Relaxed structures from a DFT study of CH2NH adsorbed on Si-terminated IrSi(011) (axes b < a < c)

They can include metastable forms and reference structures, such as a clean host or a free molecule. Learned potentials proposed many of the starting structures, and made any amorphous part.

A slab (CH3Ir48NSi48), relaxed in rev-vdW-DF2 with the first 48 atoms held:
101
Lattice="13.176 0 0 -5.5698 11.9409 0 0 0 22.5" pbc="T T F"
Si 6.923 2.416 6
Si -0.296 2.818 6
Si 2.237 5.401 6
Si 8.194 5.803 6
Si -2.449 8.386 6
Si 3.507 8.788 6
Si 6.04 11.371 6
Si -1.179 11.774 6
Ir 0.398 0.6 6.788
Ir 4.62 2.107 6.788
Ir 8.888 3.585 6.788
Ir -0.066 5.092 6.788
Ir 4.201 6.571 6.788
Ir 8.423 8.078 6.788
Ir -0.485 9.556 6.788
Ir 3.737 11.063 6.788
Ir 6.696 0.194 7.05
Ir 10.963 1.672 7.05
Ir 2.009 3.179 7.05
Ir 6.277 4.657 7.05
Ir -2.677 6.164 7.05
Ir 1.59 7.643 7.05
Ir 5.812 9.15 7.05
Ir -3.096 10.628 7.05
Si 2.703 0.961 7.837
Si 8.66 1.364 7.837
Si 11.193 3.947 7.837
Si 3.973 4.349 7.837
Si 6.506 6.932 7.837
Si -0.713 7.334 7.837
Si 1.82 9.917 7.837
Si 7.777 10.319 7.837
Si 12.434 0.724 8.916
Si 5.215 1.126 8.916
Si 7.747 3.709 8.916
Si 0.528 4.111 8.916
Si 3.061 6.694 8.916
Si 9.018 7.096 8.916
Si -1.625 9.68 8.916
Si 4.331 10.082 8.916
Ir 10.131 0.415 9.704
Ir 1.222 1.894 9.704
Ir 5.444 3.401 9.704
Ir 9.712 4.879 9.704
Ir 0.758 6.386 9.704
Ir 5.025 7.864 9.704
Ir -3.929 9.371 9.704
Ir 0.339 10.849 9.704
Ir 7.52 1.502 9.905
Ir -1.377 2.967 9.912
Ir 2.842 4.49 9.916
Ir -1.853 7.471 9.901
Ir 2.42 8.936 9.912
Ir 6.638 10.491 9.863
Ir -2.27 11.923 9.93
Ir 7.136 5.976 9.991
Si 7.309 8.298 10.601
Si 3.501 2.271 10.74
Si 9.511 2.624 10.734
Si -1.16 5.247 10.721
Si 0.12 8.616 10.735
Si 2.624 11.223 10.709
Si 4.799 5.632 10.776
Si -4.551 11.586 10.772
Si 0.09 2.096 11.888
Si 6.097 2.443 11.886
Si 8.566 4.977 11.855
Si 1.455 5.443 11.895
Si 3.877 8.03 11.918
Si -3.292 8.43 11.868
Si -0.857 11.041 11.896
Si 5.217 11.431 11.856
Ir 5.926 9.185 12.343
Ir 6.804 0.223 12.537
Ir -2.566 6.184 12.513
Ir 7.917 7.14 12.549
Ir 10.956 1.805 12.596
Ir 2.144 3.232 12.592
Ir 6.231 4.758 12.569
Ir 1.565 7.783 12.579
Ir 3.278 10.247 12.748
Ir -3.169 10.706 12.674
Ir 4.152 1.287 12.78
Ir 8.344 2.804 12.792
Ir -0.512 4.287 12.779
Ir -1.053 8.795 12.793
Ir 7.439 11.792 12.809
Ir 3.689 5.854 12.858
Si 9.068 0.57 13.407
Si 1.822 1 13.423
Si 4.387 3.57 13.447
Si 10.332 3.985 13.417
Si -0.315 6.563 13.389
Si 0.935 9.968 13.395
Si 8.018 9.511 13.461
Si 5.692 7.047 13.585
N 7.971 8.024 14.559
H 8.82 7.769 15.077
C 6.704 7.511 15.197
H 6.956 6.612 15.779
H 6.248 8.267 15.855

A slab (CH3Ir48NSi48), relaxed in rev-vdW-DF2 with the first 48 atoms held:
101
Lattice="13.176 0 0 -5.5698 11.9409 0 0 0 22.5" pbc="T T F"
Si 6.923 2.416 6
Si -0.296 2.818 6
Si 2.237 5.401 6
Si 8.194 5.803 6
Si -2.449 8.386 6
Si 3.507 8.788 6
Si 6.04 11.371 6
Si -1.179 11.774 6
Ir 0.398 0.6 6.788
Ir 4.62 2.107 6.788
Ir 8.888 3.585 6.788
Ir -0.066 5.092 6.788
Ir 4.201 6.571 6.788
Ir 8.423 8.078 6.788
Ir -0.485 9.556 6.788
Ir 3.737 11.063 6.788
Ir 6.696 0.194 7.05
Ir 10.963 1.672 7.05
Ir 2.009 3.179 7.05
Ir 6.277 4.657 7.05
Ir -2.677 6.164 7.05
Ir 1.59 7.643 7.05
Ir 5.812 9.15 7.05
Ir -3.096 10.628 7.05
Si 2.703 0.961 7.837
Si 8.66 1.364 7.837
Si 11.193 3.947 7.837
Si 3.973 4.349 7.837
Si 6.506 6.932 7.837
Si -0.713 7.334 7.837
Si 1.82 9.917 7.837
Si 7.777 10.319 7.837
Si 12.434 0.724 8.916
Si 5.215 1.126 8.916
Si 7.747 3.709 8.916
Si 0.528 4.111 8.916
Si 3.061 6.694 8.916
Si 9.018 7.096 8.916
Si -1.625 9.68 8.916
Si 4.331 10.082 8.916
Ir 10.131 0.415 9.704
Ir 1.222 1.894 9.704
Ir 5.444 3.401 9.704
Ir 9.712 4.879 9.704
Ir 0.758 6.386 9.704
Ir 5.025 7.864 9.704
Ir -3.929 9.371 9.704
Ir 0.339 10.849 9.704
Ir 7.523 1.504 9.911
Ir -1.377 2.974 9.91
Ir 2.834 4.49 9.906
Ir 7.109 5.957 9.908
Ir -1.851 7.48 9.904
Ir 2.425 8.947 9.913
Ir 6.636 10.456 9.904
Ir -2.263 11.932 9.967
Si 3.507 2.292 10.729
Si 9.503 2.649 10.743
Si -1.171 5.26 10.729
Si 7.315 8.249 10.728
Si 0.128 8.622 10.742
Si 2.629 11.23 10.741
Si -4.553 11.596 10.739
Si 4.815 5.637 10.75
Si 0.105 2.145 11.874
Si 6.142 2.501 11.884
Si 8.591 5.117 11.875
Si 1.457 5.493 11.881
Si 3.908 8.111 11.886
Si -3.278 8.504 11.897
Si -0.771 11.1 11.876
Si 5.256 11.45 11.874
Ir 6.85 0.289 12.591
Ir 10.984 1.851 12.579
Ir 2.153 3.28 12.581
Ir 6.288 4.834 12.596
Ir -2.528 6.266 12.554
Ir 1.608 7.822 12.599
Ir 5.967 9.233 12.568
Ir 7.991 7.296 12.749
Ir -3.034 10.759 12.73
Ir 4.186 1.351 12.77
Ir 8.379 2.886 12.81
Ir -0.493 4.336 12.793
Ir 3.69 5.874 12.815
Ir -0.987 8.85 12.806
Ir 3.318 10.307 12.802
Ir 7.496 11.815 12.769
Si 9.107 0.647 13.41
Si 1.836 1.069 13.387
Si 4.408 3.623 13.406
Si 10.357 4.053 13.407
Si -0.277 6.61 13.407
Si 5.674 7.035 13.425
Si 0.991 10.014 13.41
Si 8.142 9.586 13.596
C -2.992 10.219 14.836
H -2.208 9.449 15.002
N -4.317 9.709 15.158
H -2.712 11.116 15.411
H 8.758 9.086 15.959

A slab (CH3Ir48NSi48), relaxed in rev-vdW-DF2 with the first 48 atoms held:
101
Lattice="13.176 0 0 -5.5698 11.9409 0 0 0 22.5" pbc="T T F"
Si 6.923 2.416 6
Si -0.296 2.818 6
Si 2.237 5.401 6
Si 8.194 5.803 6
Si -2.449 8.386 6
Si 3.507 8.788 6
Si 6.04 11.371 6
Si -1.179 11.774 6
Ir 0.398 0.6 6.788
Ir 4.62 2.107 6.788
Ir 8.888 3.585 6.788
Ir -0.066 5.092 6.788
Ir 4.201 6.571 6.788
Ir 8.423 8.078 6.788
Ir -0.485 9.556 6.788
Ir 3.737 11.063 6.788
Ir 6.696 0.194 7.05
Ir 10.963 1.672 7.05
Ir 2.009 3.179 7.05
Ir 6.277 4.657 7.05
Ir -2.677 6.164 7.05
Ir 1.59 7.643 7.05
Ir 5.812 9.15 7.05
Ir -3.096 10.628 7.05
Si 2.703 0.961 7.837
Si 8.66 1.364 7.837
Si 11.193 3.947 7.837
Si 3.973 4.349 7.837
Si 6.506 6.932 7.837
Si -0.713 7.334 7.837
Si 1.82 9.917 7.837
Si 7.777 10.319 7.837
Si 12.434 0.724 8.916
Si 5.215 1.126 8.916
Si 7.747 3.709 8.916
Si 0.528 4.111 8.916
Si 3.061 6.694 8.916
Si 9.018 7.096 8.916
Si -1.625 9.68 8.916
Si 4.331 10.082 8.916
Ir 10.131 0.415 9.704
Ir 1.222 1.894 9.704
Ir 5.444 3.401 9.704
Ir 9.712 4.879 9.704
Ir 0.758 6.386 9.704
Ir 5.025 7.864 9.704
Ir -3.929 9.371 9.704
Ir 0.339 10.849 9.704
Ir 7.527 1.511 9.904
Ir -1.378 2.973 9.919
Ir 2.843 4.508 9.942
Ir 7.113 5.959 9.924
Ir -1.848 7.484 9.909
Ir 2.429 8.944 9.913
Ir 6.653 10.469 9.922
Ir -2.271 11.908 9.908
Si 3.515 2.283 10.647
Si -1.181 5.27 10.716
Si 2.646 11.224 10.732
Si 9.501 2.652 10.751
Si 4.863 5.612 10.767
Si 7.311 8.252 10.755
Si 0.143 8.61 10.752
Si -4.55 11.591 10.8
Si 0.105 2.115 11.876
Si 6.116 2.543 11.909
Si 8.568 5.131 11.897
Si 1.447 5.512 11.85
Si 3.934 8.124 11.888
Si -3.237 8.485 11.897
Si -0.778 11.041 11.868
Si 5.303 11.468 11.901
Ir 6.842 0.285 12.525
Ir 2.14 3.285 12.459
Ir 4.19 1.305 12.615
Ir 10.985 1.864 12.613
Ir -2.531 6.254 12.571
Ir 1.63 7.823 12.61
Ir 5.976 9.264 12.631
Ir 6.274 4.819 12.691
Ir -3.072 10.79 12.657
Ir 8.366 2.883 12.816
Ir -0.49 4.338 12.758
Ir 3.68 5.849 12.767
Ir 7.992 7.32 12.805
Ir -0.982 8.836 12.821
Ir 3.325 10.313 12.804
Ir 7.547 11.898 12.889
Si 9.097 0.647 13.396
Si 10.346 4.052 13.413
Si -0.267 6.604 13.406
Si 5.648 7.023 13.435
Si 8.224 9.597 13.442
Si 0.997 10.02 13.41
Si 1.986 1.072 13.546
Si 4.357 3.558 13.596
N 2.07 2.592 14.582
H 1.217 2.907 15.058
C 3.329 3.135 15.211
H 3.061 4.051 15.761
H 3.779 2.411 15.906

A slab (CH3Ir48NSi48), relaxed in rev-vdW-DF2 with the first 48 atoms held:
101
Lattice="13.176 0 0 -5.5698 11.9409 0 0 0 22.5" pbc="T T F"
Si 6.923 2.416 6
Si -0.296 2.818 6
Si 2.237 5.401 6
Si 8.194 5.803 6
Si -2.449 8.386 6
Si 3.507 8.788 6
Si 6.04 11.371 6
Si -1.179 11.774 6
Ir 0.398 0.6 6.788
Ir 4.62 2.107 6.788
Ir 8.888 3.585 6.788
Ir -0.066 5.092 6.788
Ir 4.201 6.571 6.788
Ir 8.423 8.078 6.788
Ir -0.485 9.556 6.788
Ir 3.737 11.063 6.788
Ir 6.696 0.194 7.05
Ir 10.963 1.672 7.05
Ir 2.009 3.179 7.05
Ir 6.277 4.657 7.05
Ir -2.677 6.164 7.05
Ir 1.59 7.643 7.05
Ir 5.812 9.15 7.05
Ir -3.096 10.628 7.05
Si 2.703 0.961 7.837
Si 8.66 1.364 7.837
Si 11.193 3.947 7.837
Si 3.973 4.349 7.837
Si 6.506 6.932 7.837
Si -0.713 7.334 7.837
Si 1.82 9.917 7.837
Si 7.777 10.319 7.837
Si 12.434 0.724 8.916
Si 5.215 1.126 8.916
Si 7.747 3.709 8.916
Si 0.528 4.111 8.916
Si 3.061 6.694 8.916
Si 9.018 7.096 8.916
Si -1.625 9.68 8.916
Si 4.331 10.082 8.916
Ir 10.131 0.415 9.704
Ir 1.222 1.894 9.704
Ir 5.444 3.401 9.704
Ir 9.712 4.879 9.704
Ir 0.758 6.386 9.704
Ir 5.025 7.864 9.704
Ir -3.929 9.371 9.704
Ir 0.339 10.849 9.704
Ir 7.524 1.504 9.909
Ir -1.381 2.967 9.92
Ir 2.838 4.488 9.91
Ir 7.112 5.957 9.911
Ir -1.851 7.468 9.906
Ir 2.422 8.944 9.912
Ir 6.637 10.453 9.937
Ir -2.264 11.925 9.908
Si 3.516 2.262 10.723
Si -1.173 5.252 10.725
Si 4.816 5.631 10.731
Si 7.335 8.235 10.731
Si 0.125 8.619 10.736
Si 2.626 11.231 10.722
Si -4.558 11.611 10.745
Si 9.509 2.644 10.757
Si 0.074 2.076 11.88
Si 6.13 2.472 11.875
Si 8.583 5.108 11.878
Si 1.435 5.456 11.875
Si 3.877 8.083 11.862
Si -3.237 8.45 11.86
Si -0.786 11.07 11.867
Si 5.247 11.469 11.856
Ir 2.137 3.226 12.542
Ir 6.827 0.263 12.575
Ir 10.956 1.839 12.642
Ir 6.28 4.803 12.573
Ir -2.545 6.239 12.561
Ir 1.589 7.792 12.581
Ir 5.875 9.228 12.598
Ir -3.09 10.773 12.572
Ir 4.183 1.321 12.787
Ir 8.354 2.87 12.808
Ir -0.505 4.306 12.777
Ir 3.675 5.842 12.797
Ir 7.988 7.33 12.8
Ir -1.007 8.826 12.8
Ir 3.285 10.293 12.772
Ir 7.498 11.81 12.817
Si 9.072 0.628 13.407
Si 1.872 1.013 13.428
Si 4.389 3.596 13.393
Si 10.336 4.037 13.422
Si -0.29 6.58 13.409
Si 5.682 6.97 13.369
Si 0.963 9.991 13.413
Si 8.319 9.554 13.564
C 5.947 9.715 14.696
N 7.277 10.296 14.796
H 5.171 10.45 14.959
H 5.831 8.828 15.343
H 7.54 10.792 15.653

A slab (CH3Ir48NSi48), relaxed in rev-vdW-DF2 with the first 48 atoms held:
101
Lattice="13.176 0 0 -5.5698 11.9409 0 0 0 22.5" pbc="T T F"
Si 6.923 2.416 6
Si -0.296 2.818 6
Si 2.237 5.401 6
Si 8.194 5.803 6
Si -2.449 8.386 6
Si 3.507 8.788 6
Si 6.04 11.371 6
Si -1.179 11.774 6
Ir 0.398 0.6 6.788
Ir 4.62 2.107 6.788
Ir 8.888 3.585 6.788
Ir -0.066 5.092 6.788
Ir 4.201 6.571 6.788
Ir 8.423 8.078 6.788
Ir -0.485 9.556 6.788
Ir 3.737 11.063 6.788
Ir 6.696 0.194 7.05
Ir 10.963 1.672 7.05
Ir 2.009 3.179 7.05
Ir 6.277 4.657 7.05
Ir -2.677 6.164 7.05
Ir 1.59 7.643 7.05
Ir 5.812 9.15 7.05
Ir -3.096 10.628 7.05
Si 2.703 0.961 7.837
Si 8.66 1.364 7.837
Si 11.193 3.947 7.837
Si 3.973 4.349 7.837
Si 6.506 6.932 7.837
Si -0.713 7.334 7.837
Si 1.82 9.917 7.837
Si 7.777 10.319 7.837
Si 12.434 0.724 8.916
Si 5.215 1.126 8.916
Si 7.747 3.709 8.916
Si 0.528 4.111 8.916
Si 3.061 6.694 8.916
Si 9.018 7.096 8.916
Si -1.625 9.68 8.916
Si 4.331 10.082 8.916
Ir 10.131 0.415 9.704
Ir 1.222 1.894 9.704
Ir 5.444 3.401 9.704
Ir 9.712 4.879 9.704
Ir 0.758 6.386 9.704
Ir 5.025 7.864 9.704
Ir -3.929 9.371 9.704
Ir 0.339 10.849 9.704
Ir 7.516 1.512 9.898
Ir -1.373 2.979 9.899
Ir 2.832 4.483 9.911
Ir 7.112 5.954 9.903
Ir -1.85 7.467 9.912
Ir 6.633 10.453 9.903
Ir -2.261 11.927 9.907
Ir 2.451 8.991 9.992
Si 3.506 2.268 10.734
Si 9.5 2.657 10.711
Si -1.179 5.253 10.745
Si 4.816 5.623 10.73
Si 7.328 8.229 10.727
Si 0.129 8.616 10.741
Si 2.622 11.276 10.722
Si -4.559 11.603 10.721
Si 0.096 2.116 11.871
Si 6.112 2.45 11.871
Si 8.594 5.106 11.881
Si 1.435 5.444 11.887
Si 3.888 8.016 11.871
Si -3.243 8.433 11.881
Si -0.797 11.063 11.876
Si 5.194 11.414 11.889
Ir 6.856 0.233 12.536
Ir 10.953 1.817 12.497
Ir 5.956 9.178 12.534
Ir 2.146 3.233 12.591
Ir 6.283 4.794 12.555
Ir -2.536 6.221 12.596
Ir 1.569 7.763 12.591
Ir -3.107 10.782 12.562
Ir 4.179 1.306 12.781
Ir 8.346 2.84 12.756
Ir -0.508 4.291 12.794
Ir 3.679 5.814 12.8
Ir 7.995 7.284 12.796
Ir -1.019 8.826 12.792
Ir 3.305 10.154 12.782
Ir 7.452 11.803 12.764
Si 1.828 1.019 13.407
Si 4.408 3.58 13.413
Si 10.329 3.981 13.403
Si -0.293 6.571 13.422
Si 5.667 6.97 13.406
Si 8.195 9.575 13.387
Si 0.951 9.991 13.408
Si 9.026 0.663 13.528
C 3.935 10.533 14.824
H 4.95 10.147 15.009
N 9.393 0.006 15.086
H 3.198 9.913 15.364
H 10.072 0.417 15.727
